Relaxed surfaces of TiSe (P63/mmc)

Miller indices refer to the conventional cell with roughly a = 3.5 Å, c = 6.5 Å. A slab's termination, or an adsorbate's site, needn't be the most stable one. Unless it was free, the lattice is the bulk crystal's, which may come from another functional.

A (10-10) slab (6 Se and 6 Ti atoms), relaxed in r2SCAN:
12
Lattice="3.4263 0 0 0 6.7473 0 0 0 22.6127" pbc="T T F"
Se 0 5.06 7.393
Ti 1.713 3.539 8.652
Ti 1.713 6.582 8.652
Se 0 1.687 9.079
Se 1.713 5.06 10.539
Ti 0 0 11.306
Ti 0 3.374 11.306
Se 1.713 1.687 12.074
Se 0 5.06 13.534
Ti 1.713 0.165 13.961
Ti 1.713 3.209 13.961
Se 0 1.687 15.219

A (10-10) slab with H added as an adsorbate (1 H, 12 Se and 12 Ti atoms), relaxed in r2SCAN with the first 14 atoms held:
25
Lattice="-6.8526 0 0 -3.4263 -6.7473 0 0 0 22.6127" pbc="T T F"
Se -6.853 -1.687 6.143
Se -3.426 -1.687 6.143
Ti -5.139 -3.209 7.402
Ti -1.713 -3.209 7.402
Ti -5.139 -0.165 7.402
Ti -1.713 -0.165 7.402
Se -6.853 -5.06 7.829
Se -3.426 -5.06 7.829
Se -5.139 -1.687 9.289
Se -1.713 -1.687 9.289
Ti -6.853 -3.374 10.056
Ti -3.426 -3.374 10.056
Ti -3.426 0 10.056
Ti 0 0 10.056
Se -8.566 -5.11 10.952
Se -5.139 -5.011 10.952
Se -6.925 -1.687 12.143
Se -3.354 -1.687 12.142
Ti -5.142 -6.548 12.794
Ti -8.568 -3.573 12.793
Ti -5.138 -3.317 13.004
Ti -5.138 -0.056 13.005
Se -6.853 -5.059 14.068
Se -3.427 -5.061 14.068
H -5.138 -1.686 14.168

A (10-10) slab with S added as an adsorbate (1 S, 12 Se and 12 Ti atoms), relaxed in r2SCAN with the first 14 atoms held:
25
Lattice="-6.8526 0 0 -3.4263 -6.7473 0 0 0 22.6127" pbc="T T F"
Se -6.853 -1.687 6.143
Se -3.426 -1.687 6.143
Ti -5.139 -3.209 7.402
Ti -1.713 -3.209 7.402
Ti -5.139 -0.165 7.402
Ti -1.713 -0.165 7.402
Se -6.853 -5.06 7.829
Se -3.426 -5.06 7.829
Se -5.139 -1.687 9.289
Se -1.713 -1.687 9.289
Ti -6.853 -3.374 10.056
Ti -3.426 -3.374 10.056
Ti -3.426 0 10.056
Ti 0 0 10.056
Se -5.139 -5.095 10.994
Se -8.566 -5.026 10.994
Se -6.806 -1.687 12.158
Se -3.473 -1.687 12.158
Ti -8.566 -6.56 12.854
Ti -5.139 -3.561 12.854
Ti -1.713 -3.279 13.302
Ti -1.713 -0.096 13.303
Se -6.853 -5.061 14.144
Se -3.426 -5.061 14.144
S -1.713 -1.687 14.993

A (10-10) slab with S added as an adsorbate (1 S, 12 Se and 12 Ti atoms), relaxed in r2SCAN with the first 14 atoms held:
25
Lattice="-6.8526 0 0 -3.4263 -6.7473 0 0 0 22.6127" pbc="T T F"
Se -6.853 -1.687 6.143
Se -3.426 -1.687 6.143
Ti -5.139 -3.209 7.402
Ti -1.713 -3.209 7.402
Ti -5.139 -0.165 7.402
Ti -1.713 -0.165 7.402
Se -6.853 -5.06 7.829
Se -3.426 -5.06 7.829
Se -5.139 -1.687 9.289
Se -1.713 -1.687 9.289
Ti -6.853 -3.374 10.056
Ti -3.426 -3.374 10.056
Ti -3.426 0 10.056
Ti 0 0 10.056
Se -8.566 -5.06 11.13
Se -5.139 -5.06 11.13
Se -3.426 -1.687 11.902
Se -6.853 -1.687 12.366
Ti -4.801 -3.369 13.256
Ti -2.052 -3.369 13.256
Ti -4.801 -0.005 13.256
Ti -2.052 -0.005 13.256
Se -3.426 -5.357 14.27
Se -6.853 -4.764 14.27
S -3.426 -1.687 14.736

A (10-10) slab (12 Se and 12 Ti atoms), relaxed in r2SCAN with the first 14 atoms held:
24
Lattice="-6.8526 0 0 -3.4263 -6.7473 0 0 0 22.6127" pbc="T T F"
Se -6.853 -1.687 6.143
Se -3.426 -1.687 6.143
Ti -5.139 -3.209 7.402
Ti -1.713 -3.209 7.402
Ti -5.139 -0.165 7.402
Ti -1.713 -0.165 7.402
Se -6.853 -5.06 7.829
Se -3.426 -5.06 7.829
Se -5.139 -1.687 9.289
Se -1.713 -1.687 9.289
Ti -6.853 -3.374 10.056
Ti -3.426 -3.374 10.056
Ti -3.426 0 10.056
Ti 0 0 10.056
Se -8.566 -5.06 10.825
Se -5.139 -5.061 10.825
Se -6.852 -1.686 12.284
Se -3.426 -1.686 12.284
Ti -8.566 -6.584 12.712
Ti -5.139 -6.585 12.712
Ti -8.566 -3.535 12.712
Ti -5.139 -3.536 12.711
Se -6.852 -5.06 13.968
Se -3.426 -5.06 13.968
